Relaxed structures: amorphous SiO2/HfO2 with an oxide layer of 75% Yb and 25% Ca

Each slab has the added oxide between SiO2 below and HfO2 above. Learned potentials melted, quenched and relaxed it. DFT then relaxed only its middle, for up to 12 steps.

A slab (Ca2Hf24O107Si24Yb6), relaxed in r2SCAN:
163
Lattice="10.5 0 0 0 10.5 0 0 0 29" pbc="T T F"
O 3.771 7.743 5.247
O 9.585 5.311 5.35
O 9.933 0.17 5.525
O 9.465 2.635 5.473
O 1.26 6.575 5.524
O 5.697 9.625 5.527
O 1.648 9.165 5.625
O 7.476 1.032 5.888
Si 2.315 7.725 5.943
O 9.752 8.157 5.903
O 6.062 6.858 6.018
Si 5.131 8.196 6.034
Si 10.224 6.617 6.088
Si 9.016 1.282 6.241
O 4.958 1.707 6.224
Si 0.182 9.459 6.241
Si 9.757 3.975 6.279
Si 6.038 0.501 6.35
O 5.662 4.224 6.592
O 0.708 3.971 6.996
Si 4.71 3.021 7.162
O 3.136 3.356 7.19
Si 5.891 5.716 7.192
O 8.655 4.036 7.467
O 2.402 7.455 7.553
O 4.741 8.423 7.605
O 9.818 6.382 7.66
O 0.458 9.829 7.817
O 6.136 0.165 7.91
O 9.345 1.273 7.862
Si 1.774 3.389 8.061
O 4.539 5.926 8.084
O 7.151 5.95 8.181
Si 8.667 5.42 8.301
Si 3.788 7.325 8.36
O 1.317 1.88 8.492
Si 0.189 0.711 8.65
O 5.104 2.772 8.706
Si 5.556 1.124 9.181
O 1.888 4.313 9.378
O 4.349 0.155 9.8
O 9.184 5.603 9.814
O 3.663 7.933 9.854
O 10.35 0.163 10.13
O 6.615 1.335 10.372
O 0.194 7.886 10.459
Si 3.679 9.39 10.585
O 2.106 9.837 10.823
O 8.133 3.488 10.943
Si 9.988 6.459 10.902
Si 0.508 9.395 10.939
Si 1.683 4.211 10.994
O 0.944 2.835 11.405
Si 6.997 2.5 11.486
O 0.628 5.407 11.47
O 3.126 4.401 11.718
O 5.575 3.243 11.822
O 8.947 6.865 12.047
O 4.249 9.142 12.068
Yb 9.461 3.409 12.539
O 0.184 9.74 12.481
Yb 1.677 1.077 12.614
Si 4.195 3.525 12.617
O 7.777 1.927 12.832
O 3.489 2.077 12.929
O 6.441 6.335 13.225
Si 8.033 6.445 13.375
Si 4.183 9.449 13.67
O 0.457 2.225 13.846
O 8.657 4.97 13.796
O 5.328 0.004 14.05
O 4.459 4.143 14.092
O 2.75 10.206 14.106
O 8.381 7.707 14.344
Yb 10.104 8.793 14.312
Ca 7.44 0.52 14.591
O 4.182 8.128 14.633
O 1.223 7.509 14.701
O 1.019 4.596 14.807
Yb 5.083 6.115 14.752
Yb 4.22 1.665 15.051
Si 0.86 2.998 15.231
Si 1.077 6.09 15.507
O 9.618 10.422 15.539
O 6.166 1.825 15.864
O 2.223 2.38 15.882
O 9.99 2.765 16.106
Ca 8.363 4.534 16.07
O 10.114 6.233 16.242
Yb 2.713 8.984 16.198
O 6.467 5.941 16.314
O 2.427 6.116 16.417
O 3.824 0.287 16.719
Hf 9.926 0.962 17.229
O 1.228 10.443 17.367
O 7.969 0.378 17.668
O 7.725 3.003 17.727
Hf 6.299 1.623 17.81
O 4.001 8.167 17.766
O 4.431 2.646 17.902
O 1.112 7.998 17.863
O 7.989 8.046 17.914
Hf 2.679 1.456 17.953
O 4.504 5.651 18.144
Hf 9.789 6.913 18.121
O 0.871 2.32 18.173
Hf 6.407 6.508 18.221
O 8.33 5.531 18.366
Hf 2.664 6.509 18.402
O 0.623 5.512 18.655
O 5.988 10.431 19.072
Hf 7.916 9.497 19.236
O 9.816 10.432 19.181
Hf 4.5 4.033 19.43
Hf 4.438 9.202 19.429
Hf 1.021 9.367 19.372
O 2.812 10.445 19.39
Hf 1.049 3.773 19.517
Hf 7.882 3.882 19.482
O 2.751 5.021 19.741
O 6.269 5.128 19.697
O 6.147 7.965 19.809
O 2.777 2.592 19.875
O 6.252 2.61 19.858
O 9.816 7.977 19.886
O 9.676 3.055 19.973
O 2.698 7.911 19.962
O 0.97 3.886 21.546
O 4.475 3.885 21.539
O 7.974 3.886 21.542
O 0.975 9.137 21.556
O 4.476 9.138 21.556
O 7.978 9.14 21.557
O 0.974 1.359 21.743
O 4.474 1.358 21.742
O 7.974 1.359 21.75
O 0.976 6.611 21.743
O 4.476 6.611 21.739
O 7.975 6.613 21.744
Hf 2.724 2.475 22.026
Hf 6.224 2.474 22.027
Hf 9.723 2.477 22.031
Hf 2.726 7.728 22.037
Hf 6.225 7.729 22.036
Hf 9.726 7.729 22.038
Hf 0.974 5.139 23.13
Hf 4.474 5.138 23.124
Hf 7.973 5.138 23.128
Hf 0.974 10.393 23.138
Hf 4.474 10.392 23.139
Hf 7.974 10.391 23.142
O 2.725 3.846 23.495
O 6.223 3.844 23.497
O 9.721 3.846 23.503
O 2.724 9.099 23.51
O 6.226 9.096 23.512
O 9.727 9.098 23.513
O 2.724 1.042 23.56
O 6.221 1.04 23.563
O 9.725 1.041 23.564
O 2.726 6.287 23.557
O 6.222 6.285 23.557
O 9.724 6.287 23.558

A slab (Ca2Hf24O107Si24Yb6), relaxed in r2SCAN:
163
Lattice="10.5 0 0 0 10.5 0 0 0 29" pbc="T T F"
O 0.125 0.099 5.174
O 0.422 7.996 5.232
O 2.744 9.601 5.381
O 8.546 9.056 5.478
O 8.246 1.367 5.599
Si 1.164 9.407 5.64
O 8.871 6.288 5.742
O 7.656 3.997 5.783
Si 9.131 0.048 5.881
Si 9.46 7.758 5.962
O 4.395 0.877 6.331
O 6.388 6.367 6.318
O 4.925 8.612 6.396
Si 7.702 5.45 6.517
Si 7.792 2.586 6.588
Si 3.871 9.848 6.566
O 3.899 6.18 7.039
O 3.931 3.467 7.142
Si 5.206 7.167 7.079
O 6.352 2.299 7.242
O 1.158 9.436 7.252
Si 4.771 2.083 7.374
O 9.299 10.493 7.511
O 9.624 7.905 7.597
O 8.867 2.793 7.8
Si 3.706 4.853 7.974
O 7.91 5.144 8.123
Si 10.282 9.322 8.058
O 3.472 9.816 8.154
O 5.641 7.363 8.644
O 2.251 5.004 8.673
O 4.45 1.598 8.887
Si 8.786 3.986 8.911
O 4.81 4.532 9.159
O 10.233 4.656 9.219
Si 3.578 0.32 9.406
O 10.432 9.624 9.628
O 2.082 0.74 9.889
Si 1.144 5.093 9.886
O 8.143 3.414 10.223
Si 5.824 7.133 10.226
O 0.943 6.699 10.425
O 4.255 10.038 10.631
Si 0.923 10.406 10.649
Si 5.201 4.915 10.663
O 6.692 5.753 10.651
O 4.443 6.387 10.863
O 6.29 8.461 10.988
O 1.573 4.277 11.163
O 1.632 9.14 11.413
O 0.137 0.884 11.67
O 5.392 3.728 11.749
Si 1.214 7.61 11.711
Si 5.231 9.45 11.782
Yb 7.574 3.816 12.067
O 5.824 0.189 12.559
O 2.274 6.926 12.745
O 8.452 2.124 12.819
O 10.387 7.812 12.751
O 4.47 8.409 12.777
Si 9.727 1.192 13.006
Yb 4.994 1.962 13.215
Ca 2.232 4.362 13.167
O 2.997 2.24 13.324
Si 3.687 7.233 13.541
O 9.31 10.161 13.475
Si 10.412 9.076 13.845
O 4.229 5.737 13.913
O 7.868 4.836 13.971
O 0.159 1.783 14.226
O 1.392 9.576 14.201
Ca 9.483 6.269 14.342
O 0.547 4.848 14.715
Yb 2.212 0.995 14.821
O 6.1 3.092 14.857
O 3.452 7.759 15.069
O 4.403 0.98 15.161
Si 7.171 4.253 15.3
O 10.071 8.288 15.262
Yb 10.421 3.265 15.778
Yb 4.26 5.951 16.123
Yb 1.73 8.336 16.138
O 6.394 5.389 16.172
O 8.28 3.59 16.333
Hf 5.129 2.144 16.448
O 1.745 2.422 16.387
O 8.423 6.922 16.413
O 8.412 9.79 16.564
O 3.997 3.798 16.684
Si 9.125 8.346 16.788
O 2.223 10.221 16.819
O 2.403 6.563 17.194
O 6.806 1.546 17.347
O 0.041 8.324 17.674
O 5.305 7.186 17.778
Hf 7.176 6.325 17.938
Hf 2.49 3.236 18.003
O 4.046 1.476 18.175
O 9.323 1.483 18.207
O 0.698 4.117 18.234
Hf 7.817 10.478 18.312
Hf 7.952 3.085 18.434
O 8.255 8.26 18.488
O 6.262 4.285 18.559
O 8.676 5.024 18.562
Hf 2.586 10.386 18.709
Si 2.594 6.672 18.839
O 3.116 8.343 18.754
O 3.201 5.042 18.877
O 6.051 9.932 19.104
O 1.721 1.753 19.243
O 1.117 6.677 19.587
Hf 5.086 8.214 19.61
Hf 10.073 8.326 19.688
O 0.932 9.925 19.718
O 7.08 1.859 19.767
Hf 10.259 5.018 19.759
Hf 5.218 1.314 19.884
Hf 10.407 1.262 19.872
Hf 4.974 4.978 19.896
O 6.329 6.614 19.928
O 9.006 10.16 20.184
O 4.23 3.096 20.326
O 9.42 3.14 20.264
O 3.765 6.706 20.332
O 3.928 10.217 20.337
O 9.234 6.664 20.421
O 5.135 1.384 21.958
O 10.387 1.385 21.97
O 5.135 4.891 21.963
O 10.386 4.888 21.971
O 5.135 8.384 21.96
O 10.388 8.382 21.97
O 2.608 1.384 22.156
O 7.86 1.385 22.16
O 2.606 4.888 22.15
O 7.861 4.886 22.16
O 2.605 8.381 22.156
O 7.859 8.385 22.162
Hf 3.724 3.137 22.438
Hf 3.726 6.635 22.442
Hf 3.723 10.133 22.44
Hf 8.977 3.135 22.45
Hf 8.977 6.637 22.454
Hf 8.975 10.135 22.452
Hf 6.385 1.384 23.544
Hf 6.389 4.885 23.547
Hf 6.385 8.385 23.548
Hf 1.143 1.383 23.551
Hf 1.143 4.884 23.551
Hf 1.14 8.382 23.554
O 5.092 3.136 23.912
O 10.347 3.135 23.925
O 5.091 6.644 23.921
O 10.345 6.641 23.93
O 5.092 10.136 23.913
O 10.348 10.136 23.923
O 2.29 3.137 23.967
O 7.534 3.135 23.971
O 2.289 6.63 23.974
O 7.533 6.633 23.976
O 2.29 10.132 23.973
O 7.534 10.136 23.976

A slab (Ca2Hf24O107Si24Yb6), relaxed in r2SCAN:
163
Lattice="10.5 0 0 0 10.5 0 0 0 29" pbc="T T F"
O 7.008 1.477 5.272
O 7.602 4.289 5.305
O 7.91 9.407 5.358
O 3.692 1.853 5.473
O 8.846 6.849 5.531
O 3.615 4.779 5.573
O 2.352 7.379 5.648
O 5.194 10.15 5.676
O 0.074 8.82 5.881
Si 6.789 10.482 5.917
Si 7.038 2.917 6.042
O 2.514 9.981 5.974
Si 9.007 8.393 6.083
Si 3.836 0.393 6.226
Si 3.943 3.288 6.227
Si 7.943 5.652 6.178
Si 2.973 6.073 6.395
Si 1.629 8.667 6.369
O 6.534 6.389 6.49
O 5.534 3.272 6.583
O 1.665 5.462 7.146
O 8.116 2.613 7.208
O 4.109 6.675 7.401
O 2.869 3.189 7.457
O 8.678 5.124 7.542
O 6.96 10.434 7.537
O 8.649 8.45 7.682
O 3.984 0.674 7.832
O 0.127 3.354 7.76
Si 5.672 6.67 7.821
Si 1.584 4.051 7.925
O 1.655 8.47 7.995
Si 9.042 3.619 8.056
O 6.181 8.06 8.517
Si 7.398 9.168 8.458
O 5.913 5.393 8.789
Si 3.403 0.828 9.333
O 1.803 0.758 9.432
O 1.753 4.302 9.527
O 8.586 3.265 9.601
Yb 1.281 9.233 9.832
O 7.94 9.717 9.871
O 3.849 9.849 10.096
O 4.173 1.971 10.156
Si 5.619 5.293 10.369
O 4.021 5.284 10.579
O 0.11 7.636 10.571
Si 7.623 2.891 10.836
O 6.251 3.828 10.837
Si 2.551 4.67 10.847
O 7.004 1.351 11.085
O 6.224 6.577 11.15
Si 7.616 10.291 11.339
Si 3.688 9.646 11.7
O 1.618 5.683 11.762
Si 0.209 6.631 11.765
O 9.505 5.517 11.864
O 2.796 3.498 11.954
O 2.103 9.426 11.965
Yb 4.657 2.464 12.067
O 6.745 9.123 12.065
O 8.385 3.201 12.209
O 4.391 8.256 12.187
O 8.911 0.032 12.256
Si 5.913 7.719 12.288
O 4.064 0.44 12.625
Si 9.06 4.441 12.993
O 0.249 7.348 13.206
O 5.341 4.349 13.508
Yb 1.856 4.272 13.702
O 6.162 6.956 13.695
Si 9.216 0.239 13.859
O 10.3 3.937 13.89
Yb 2.033 10.374 13.946
O 0.215 0.812 14.039
O 7.97 5.08 14.041
Si 6.314 5.387 14.238
O 8.27 1.355 14.55
O 9.051 9.355 14.673
O 2.363 2.575 14.792
Si 0.644 7.251 14.772
O 1.626 5.943 14.968
O 1.486 8.601 15.144
O 5.596 2.239 15.631
O 3.178 0.096 15.675
Ca 10.438 2.438 15.728
O 9.789 6.951 15.657
O 6.45 5.486 15.899
Hf 3.753 1.966 16.159
Hf 7.343 1.703 16.28
O 3.932 6.798 16.324
O 8.376 3.403 16.375
Hf 8.643 5.405 16.402
O 6.968 10.16 16.541
Hf 8.672 9.067 16.577
Yb 3.08 8.763 16.837
Yb 2.332 5.529 16.991
O 0.102 4.571 17.059
O 7.587 7.389 17.199
O 9.396 0.521 17.263
O 3.106 3.479 17.275
Hf 5.554 6.658 17.461
O 5.061 8.582 17.741
O 1.769 7.377 17.797
O 4.324 0.927 17.88
O 9.79 8.244 18.079
O 8.497 5.286 18.411
Hf 5.963 10.227 18.417
O 7.18 1.553 18.462
O 4.573 5.229 18.511
O 2.159 9.691 18.767
Hf 10.333 4.525 19.031
O 1.718 5.1 19.143
Hf 8.978 0.801 19.23
O 7.702 9.475 19.18
Hf 3.288 3.874 19.325
Hf 8.22 7.428 19.325
Hf 0.843 8.217 19.279
O 2.067 2.303 19.43
Hf 3.171 0.706 19.518
Ca 6.687 4.106 19.456
O 6.499 6.548 19.48
O 9.747 2.678 19.707
O 10.086 6.468 19.941
O 4.823 2.737 19.977
O 10.233 9.854 19.978
O 4.801 9.991 20
O 3.444 0.988 21.541
O 8.694 0.971 21.54
O 3.445 4.482 21.534
O 8.694 4.472 21.535
O 3.444 7.991 21.538
O 8.694 7.975 21.538
O 0.723 0.982 21.736
O 5.973 0.979 21.734
O 0.723 4.479 21.736
O 5.973 4.479 21.73
O 0.721 7.984 21.738
O 5.973 7.982 21.732
Hf 4.858 2.73 22.019
Hf 10.109 2.729 22.022
Hf 4.861 6.231 22.016
Hf 10.111 6.228 22.021
Hf 4.857 9.732 22.023
Hf 10.107 9.731 22.025
Hf 2.194 0.984 23.128
Hf 7.443 0.974 23.125
Hf 2.199 4.482 23.123
Hf 7.446 4.474 23.12
Hf 2.196 7.985 23.125
Hf 7.444 7.975 23.123
O 3.492 2.737 23.496
O 6.297 2.728 23.547
O 8.738 2.723 23.493
O 1.054 6.234 23.547
O 3.494 6.234 23.488
O 6.301 6.228 23.544
O 8.743 6.219 23.493
O 3.489 9.736 23.498
O 8.738 9.72 23.499
O 1.048 2.734 23.552
O 1.046 9.736 23.554
O 6.296 9.727 23.551

A slab (Ca2Hf24O107Si24Yb6), relaxed in r2SCAN:
163
Lattice="10.5 0 0 0 10.5 0 0 0 29" pbc="T T F"
O 9.705 2.914 5.245
O 0.666 5.363 5.163
O 2.442 7.147 5.532
O 4.953 0.424 5.603
O 10.183 0.298 5.672
O 7.594 1.298 5.683
O 0.193 8.203 5.769
O 2.316 9.972 5.769
Si 9.18 1.547 6.021
Si 10.303 4.247 5.978
O 4.221 5.457 6.011
Si 0.956 6.766 5.986
O 5.508 2.968 6.138
O 4.506 8.368 6.231
Si 0.749 9.684 6.235
Si 6.073 1.426 6.285
O 6.653 5.391 6.276
Si 3.874 9.891 6.306
O 9.153 5.271 6.437
Si 3.725 6.947 6.468
Si 5.353 4.503 6.655
O 0.578 3.699 7.299
Si 7.882 5.614 7.282
O 9.308 1.839 7.62
O 0.909 6.389 7.585
O 6.154 0.969 7.851
O 7.91 7.113 7.932
O 0.769 9.697 7.868
O 3.804 10.355 7.87
O 3.369 6.848 8.065
O 5.13 4.514 8.276
Si 10.492 2.656 8.395
O 7.689 4.542 8.503
Si 4.909 0.551 8.82
O 1.204 1.643 8.773
Si 2.011 6.292 8.771
O 2.592 4.659 9.118
Si 0.998 0.073 9.197
O 4.138 2.046 9.236
O 9.851 3.486 9.592
Si 6.144 4.687 9.603
Si 7.709 7.099 9.558
Si 3.517 3.484 9.873
O 6.338 6.304 9.905
O 10.132 0.061 10.111
O 1.423 6.837 10.109
O 8.948 6.158 10.225
O 7.73 8.57 10.225
O 2.136 9.976 10.186
O 5.223 10.278 10.164
Si 8.848 4.483 10.345
O 4.916 4.146 10.633
O 7.322 3.998 10.784
O 2.61 3.133 11.183
Si 10.024 0.351 11.697
Si 5.028 0.08 11.757
O 9.701 4.428 11.816
Yb 0.359 6.699 11.825
Si 7.608 8.968 11.809
Si 2.088 9.709 11.813
O 9.445 1.821 11.992
O 5.148 1.602 12.194
O 1.434 8.371 12.338
O 8.969 9.74 12.266
O 6.32 9.767 12.324
O 3.617 9.98 12.332
O 1.007 0.353 12.379
O 7.506 7.529 12.516
Yb 6.169 3.283 12.735
Si 9.673 3.17 12.861
Yb 2.507 3.873 13.018
O 1.541 5.642 13.226
O 8.325 3.229 13.746
O 9.432 6.356 13.689
O 0.518 3.152 13.811
O 6.744 5.464 13.84
Si 7.878 6.691 13.824
O 4.454 4.403 13.881
O 6.03 2.397 14.764
Si 5.392 5.345 14.811
Yb 0.485 5.851 15.027
O 4.738 6.822 15.164
O 7.629 7.473 15.201
Ca 4.527 1.055 15.602
Yb 7.677 2.934 15.742
O 1.415 7.641 15.734
O 5.672 9.767 15.673
Ca 0.422 2.031 15.8
O 9.473 4.539 16.185
O 6.003 4.756 16.226
O 2.329 5.205 16.193
O 2.193 0.816 16.292
Hf 6.203 8.142 16.32
Hf 3.061 7.094 16.422
O 8.973 1.105 16.503
O 3.664 8.771 17.579
O 5.232 6.873 17.728
O 7.63 8.606 17.777
O 0.473 3.225 17.943
Hf 8.83 10.278 17.933
Hf 2.505 10.354 17.914
O 7.536 3.431 17.97
O 4.216 1.045 18.111
Hf 9.301 4.659 18.114
O 0.467 9.445 18.127
O 4.075 3.959 18.242
Yb 2.049 4.726 18.207
Hf 5.9 4.919 18.299
O 2.564 6.717 18.538
O 7.155 0.605 18.643
O 7.787 5.91 18.565
O 0.125 6.051 18.666
Hf 4.192 7.64 19.448
Hf 0.641 7.885 19.377
O 9.47 0.994 19.454
O 2.129 1.071 19.506
Hf 3.936 2.378 19.478
Hf 7.344 7.593 19.542
Hf 7.64 2.188 19.567
Hf 0.526 2.189 19.651
O 5.613 6.158 19.943
O 5.833 3.221 19.96
O 9.302 3.552 20
O 9.221 8.494 19.954
O 2.38 8.769 20.021
O 5.767 8.809 20.002
O 2.218 3.547 20.055
O 0.539 7.581 21.642
O 7.532 7.581 21.645
O 0.53 2.33 21.66
O 4.033 2.328 21.655
O 7.532 2.332 21.654
O 4.033 7.579 21.652
O 0.539 4.856 21.844
O 4.036 4.855 21.845
O 7.536 4.859 21.843
O 0.537 10.11 21.838
O 7.535 10.109 21.846
O 4.038 10.107 21.851
Hf 2.287 3.74 22.138
Hf 5.786 3.742 22.134
Hf 9.285 3.744 22.139
Hf 2.285 8.993 22.13
Hf 5.787 8.993 22.136
Hf 9.286 8.996 22.124
Hf 0.535 1.075 23.24
Hf 4.037 1.079 23.24
Hf 7.536 1.08 23.238
Hf 0.539 6.332 23.228
Hf 4.037 6.326 23.235
Hf 7.537 6.331 23.231
O 2.285 2.372 23.614
O 5.784 2.373 23.609
O 9.279 2.376 23.616
O 2.28 7.624 23.605
O 5.789 7.622 23.608
O 9.287 7.627 23.595
O 2.288 5.182 23.66
O 5.787 5.18 23.659
O 9.288 5.187 23.658
O 2.282 10.43 23.659
O 5.789 10.43 23.666
O 9.288 10.432 23.656

A slab (Ca2Hf24O107Si24Yb6), relaxed in r2SCAN:
163
Lattice="10.5 0 0 0 10.5 0 0 0 29" pbc="T T F"
O 6.724 8.22 5.134
O 9.567 7.525 5.156
O 1.742 6.793 5.612
O 4.538 7.1 5.655
Si 8.147 7.855 5.924
Si 0.199 6.823 6.134
Si 5.357 8.448 6.073
O 7.968 3.675 6.304
O 10.166 5.298 6.384
Si 3.17 6.574 6.384
O 4.016 9.436 6.415
O 6.979 1.038 6.597
O 5.403 3.307 6.585
O 3.407 5.007 6.636
O 8.493 9.266 6.706
O 7.877 6.436 6.769
Si 6.842 2.643 6.932
Si 8.683 5.002 6.99
O 6.141 8.973 7.43
Si 7.304 10.127 7.418
O 0.11 7.643 7.536
Si 4.506 4.257 7.551
O 3.148 7.397 7.788
Si 3.329 9.028 7.863
O 1.824 9.548 8.113
O 6.963 2.756 8.542
O 5.345 5.358 8.464
O 3.683 3.305 8.562
O 8.854 4.557 8.563
Si 0.592 8.653 8.7
O 7.638 0.006 8.944
O 9.391 1.949 9.19
O 4.172 9.455 9.179
O 10.077 9.801 9.183
Si 8.341 3.222 9.365
Si 9.041 0.416 9.664
O 1.115 7.67 9.858
Si 5.233 5.757 10.003
Si 3.596 3.301 10.244
O 4.138 6.918 10.223
Si 4.188 8.506 10.488
O 6.585 6.39 10.69
O 2.309 4.165 10.8
O 4.845 4.384 10.775
O 3.738 1.872 10.855
O 8.154 3.482 10.975
O 5.642 8.905 11.12
O 8.964 0.199 11.269
Si 1.502 7.891 11.406
O 2.918 8.767 11.478
Si 6.712 7.756 11.632
O 8.225 8.269 11.628
O 10.371 4.535 11.677
Si 1.431 4.808 11.999
O 0.306 8.796 11.969
O 1.696 6.449 12.101
Si 9.311 9.374 12.149
Ca 4.734 0.602 12.318
Si 9.196 3.605 12.34
Ca 6.332 4.635 12.71
O 5.829 2.41 12.979
O 9.664 2.254 13.053
O 6.199 7.282 13.053
O 1.756 4.194 13.466
O 8.398 4.36 13.553
O 9.21 9.599 13.741
O 5.441 9.583 13.979
Si 5.48 2.546 14.536
O 1.473 9.457 14.488
Si 5.972 8.07 14.594
O 5.258 4.129 14.784
O 4.175 1.573 14.923
Si 10.396 9.657 14.889
Si 1.416 4.715 15.003
O 0.478 6.068 14.967
Yb 9.092 2.39 15.093
O 4.538 7.288 15.059
O 6.967 6.761 15.2
O 6.702 1.812 15.414
Yb 2.217 7.471 15.442
O 10.387 0.684 15.479
O 2.804 5.314 15.604
O 0.495 3.542 15.757
Hf 5.424 0.041 15.853
Yb 2.131 0.677 15.892
Yb 8.951 6.175 15.928
O 6.705 9.009 15.871
O 10.212 8.462 15.97
Hf 5.478 5.701 16.071
O 3.623 9.683 16.116
O 7.306 4.679 16.464
O 8.862 2.424 17.497
O 2.097 2.076 17.602
O 1.881 7.441 17.57
O 9.526 5.001 17.666
O 5.378 7.209 17.662
O 5.299 2.192 17.792
O 5.135 4.671 17.825
O 8.865 7.357 17.753
O 1.642 10.037 17.751
O 8.947 9.973 17.94
O 5.472 10.073 17.867
Hf 7.039 3.341 17.953
Hf 0.234 3.454 18.019
O 1.958 4.587 18.049
Yb 7.155 8.625 18.089
Hf 0.053 8.664 18.09
Yb 3.68 8.676 18.106
Hf 3.599 3.34 18.327
Hf 1.867 0.741 19.387
Hf 5.436 0.817 19.444
Hf 8.896 0.803 19.375
O 0.157 1.911 19.382
Hf 8.935 6.016 19.356
Hf 1.893 6.075 19.383
Hf 5.388 6.055 19.399
O 7.187 1.902 19.471
O 0.169 7.186 19.524
O 7.213 4.56 19.589
O 3.629 7.102 19.593
O 7.132 7.066 19.627
O 3.604 1.918 19.708
O 0.119 4.595 19.849
O 0.187 9.885 19.846
O 3.609 9.936 19.808
O 3.704 4.603 19.899
O 7.119 9.938 19.878
O 1.899 0.522 21.489
O 5.411 0.523 21.486
O 8.905 0.529 21.486
O 1.908 5.772 21.481
O 5.403 5.774 21.483
O 8.903 5.777 21.48
O 1.905 3.242 21.677
O 5.404 3.245 21.673
O 8.904 3.249 21.681
O 1.902 8.495 21.678
O 5.404 8.496 21.683
O 8.903 8.5 21.677
Hf 0.156 4.361 21.964
Hf 3.654 4.361 21.964
Hf 7.153 4.363 21.963
Hf 0.153 9.614 21.97
Hf 3.653 9.609 21.969
Hf 7.154 9.615 21.971
Hf 1.903 1.776 23.072
Hf 5.405 1.777 23.068
Hf 8.904 1.776 23.072
Hf 1.903 7.022 23.067
Hf 5.403 7.024 23.07
Hf 8.903 7.027 23.065
O 0.151 0.481 23.447
O 3.656 0.48 23.438
O 7.158 0.482 23.446
O 0.156 5.731 23.435
O 3.654 5.728 23.439
O 7.153 5.731 23.438
O 0.155 2.924 23.495
O 3.655 2.922 23.494
O 7.151 2.925 23.493
O 0.152 8.172 23.494
O 3.65 8.171 23.497
O 7.154 8.173 23.496

A slab (Ca2Hf24O107Si24Yb6), relaxed in r2SCAN:
163
Lattice="10.5 0 0 0 10.5 0 0 0 29" pbc="T T F"
O 8.241 4.316 5.292
O 5.349 4.508 5.424
O 0.232 5.026 5.411
O 10.277 2.437 5.813
O 2.716 5.594 5.825
O 0.695 7.567 5.881
Si 9.689 3.949 5.997
Si 6.854 4.629 6.106
O 0.072 10.287 6.06
Si 1.188 6.043 6.229
O 2.595 9.152 6.24
O 8.18 1.117 6.253
Si 3.985 4.705 6.35
O 5.634 1.477 6.473
Si 0.996 9.025 6.548
Si 9.772 1.103 6.611
O 3.477 3.138 6.588
O 6.851 6.189 6.616
O 5.046 8.304 7.053
Si 7.044 1.832 7.168
Si 4.295 1.884 7.285
O 6.988 3.467 7.258
Si 3.743 9.258 7.389
O 3.729 0.395 7.603
O 9.613 4.097 7.624
O 4.532 5.652 7.6
Si 5.669 6.847 7.555
O 0.929 5.877 7.839
O 0.747 9.041 8.159
O 9.845 1.242 8.263
O 8.341 9.084 8.434
O 7.288 1.22 8.664
O 4.702 2.615 8.67
Si 10.188 5.199 8.663
O 3.22 8.6 8.782
O 8.946 6.193 8.947
Si 8.579 0.24 8.957
O 6.398 7.083 8.98
Si 8.108 7.579 9.161
Si 1.747 8.964 9.506
O 0.205 4.656 10.069
O 1.692 10.376 10.228
Si 4.453 2.814 10.264
O 8.552 0.025 10.549
O 2.912 2.901 10.633
O 5.465 4.088 10.563
O 8.19 4.25 10.577
O 1.461 7.797 10.639
O 8.259 7.88 10.733
O 3.596 6.263 10.92
Si 9.709 3.955 11.145
Yb 5.298 7.36 11.123
O 5.09 1.632 11.249
O 10.04 2.383 11.197
Yb 1.491 1.578 11.341
Si 6.818 4.256 11.409
Si 7.873 9.328 11.449
O 6.291 9.204 11.611
Si 2.549 7.16 11.734
O 6.603 5.777 12.074
O 3.563 8.409 12.22
O 6.996 2.983 12.438
Si 5.697 1.971 12.715
O 9.82 4.498 12.654
O 8.753 9.48 12.79
O 1.987 6.434 13.097
O 0.904 1.55 13.437
Ca 9.223 2.188 13.421
O 4.633 2.891 13.533
O 6.209 0.722 13.578
Si 6.554 6.236 13.711
O 5.093 6.925 13.86
O 7.709 7.347 13.902
Yb 0.071 5.945 14.062
Hf 4.14 9.136 14.085
O 3.015 0.224 14.15
Si 8.711 8.611 14.167
O 6.885 4.873 14.434
O 10.127 7.954 14.52
Si 1.834 1.196 14.731
Si 4.188 2.955 15.104
O 2.612 2.595 15.162
Yb 3.262 6.172 15.17
O 8.293 9.672 15.288
O 7.951 2.156 15.355
O 3.145 8.222 15.422
Hf 6.821 0.475 15.519
O 9.476 4.757 15.486
O 5.579 9.356 15.477
O 4.473 4.432 15.725
O 5.077 1.803 15.87
O 1.294 5.857 15.886
O 0.938 0.65 15.968
Hf 7.713 4.078 16.042
Ca 0.251 8.674 16.663
O 6.921 5.639 17.13
Hf 0.053 5.062 17.314
Yb 5.019 8.617 17.421
O 1.115 3.327 17.54
O 4.048 6.6 17.522
Yb 10.354 1.593 17.647
O 9.053 3.487 17.583
O 9.508 6.746 17.628
O 3.79 10.394 17.596
O 6.582 0.325 17.664
O 9.457 10.167 17.745
Hf 4.951 1.539 17.92
O 6.42 3.095 17.863
O 3.844 3.251 17.903
Hf 5.211 4.884 18.032
O 6.834 8.319 18.514
O 1.667 8.512 18.557
O 1.437 5.359 18.899
Hf 8.035 6.725 18.997
Hf 8.072 10.002 19.044
O 1.459 1.369 19.115
Hf 2.311 3.41 19.11
Hf 2.731 6.861 19.161
Hf 2.601 10.205 19.196
Hf 7.905 3.474 19.258
O 8.783 1.544 19.525
O 6.588 5.102 19.513
O 9.195 4.981 19.643
O 3.981 8.523 19.622
O 4.073 1.349 19.702
O 3.862 5.054 19.651
O 9.067 8.403 19.726
O 2.717 3.242 21.272
O 7.966 3.235 21.273
O 2.715 6.737 21.272
O 7.965 6.739 21.272
O 2.715 10.235 21.271
O 7.965 10.238 21.273
O 5.244 3.237 21.47
O 10.496 3.236 21.468
O 5.244 6.738 21.467
O 10.494 6.732 21.469
O 5.245 10.238 21.469
O 10.492 10.235 21.469
Hf 4.133 1.486 21.753
Hf 9.381 1.487 21.755
Hf 4.13 4.987 21.755
Hf 9.381 4.984 21.755
Hf 4.13 8.488 21.754
Hf 9.38 8.484 21.754
Hf 1.468 3.236 22.858
Hf 6.718 3.236 22.859
Hf 1.468 6.734 22.858
Hf 6.716 6.737 22.857
Hf 1.467 10.235 22.856
Hf 6.719 10.237 22.86
O 2.765 1.488 23.224
O 8.015 1.49 23.23
O 2.764 4.989 23.231
O 8.012 4.987 23.227
O 2.765 8.486 23.229
O 8.016 8.487 23.231
O 0.323 1.486 23.281
O 5.572 1.486 23.284
O 0.321 4.984 23.285
O 5.571 4.988 23.282
O 0.324 8.484 23.279
O 5.573 8.489 23.281
